Relaxed surfaces of YCl2 (P63/mmc)

Miller indices refer to the conventional cell with roughly a = 3.8 Å, c = 12.8 Å. A slab's termination, or an adsorbate's site, needn't be the most stable one. Unless it was free, the lattice is the bulk crystal's, which may come from another functional.

A (0001) slab (4 Cl and 2 Y atoms), relaxed in r2SCAN+D4:
6
Lattice="3.7049 0 0 -1.8524 3.2085 0 0 0 25.2836" pbc="T T F"
Cl 1.852 1.07 7.643
Y 0 2.139 9.368
Cl 1.852 1.07 11.09
Cl 0 2.139 14.193
Y 1.852 1.07 15.915
Cl 0 2.139 17.641
